Relaxed surfaces of RuNbO4 (C2/m)

Miller indices refer to the conventional cell with roughly a = 9.4 Å, b = 6.0 Å, c = 4.7 Å, beta = 91.0°. A slab's termination, or an adsorbate's site, needn't be the most stable one. Unless it was free, the lattice is the bulk crystal's, which may come from another functional.

A (201) slab (8 Nb, 32 O and 8 Ru atoms), relaxed in r2SCAN with the first 20 atoms held:
48
Lattice="6.1212 0 0 3.0606 6.6254 0 0 0 27.2028" pbc="T T F"
Nb 6.121 6.463 11.693
O 3.061 1.828 11.874
O 6.121 4.494 11.875
O 6.121 1.925 12.027
Ru 1.615 3.21 11.951
Ru 4.507 3.21 11.951
O 3.061 4.591 12.028
Nb 3.061 6.582 12.21
O 4.708 6.516 13.213
O 7.534 6.516 13.213
O 1.647 3.181 13.99
O 4.474 3.181 13.99
Nb 6.121 3.116 14.993
O 6.121 1.147 15.175
O 6.121 5.106 15.174
O 3.061 1.244 15.328
O 3.061 5.203 15.327
Ru 4.675 6.488 15.251
Ru 7.567 6.488 15.251
Nb 3.061 3.235 15.51
O 1.514 3.223 7.413
O 4.607 3.223 7.413
Nb 3.061 3.14 8.533
O 3.061 1.171 8.608
O 6.121 1.26 8.584
Nb 6.121 3.301 8.598
O 3.061 5.189 8.553
O 6.121 5.26 8.65
Ru 4.509 6.535 8.707
Ru 7.733 6.535 8.707
O 1.56 3.219 9.953
O 4.561 3.219 9.953
O 4.466 6.528 10.674
O 7.776 6.528 10.674
O 4.716 3.169 16.529
O 7.527 3.169 16.529
O 4.62 6.479 17.25
O 7.622 6.479 17.25
Ru 4.672 3.164 18.496
Ru 7.57 3.164 18.496
O 6.121 1.814 18.619
O 3.061 1.902 18.594
O 3.061 4.439 18.553
O 6.121 4.509 18.65
Nb 3.061 6.398 18.605
Nb 6.121 6.558 18.669
O 4.575 6.476 19.79
O 7.668 6.476 19.79
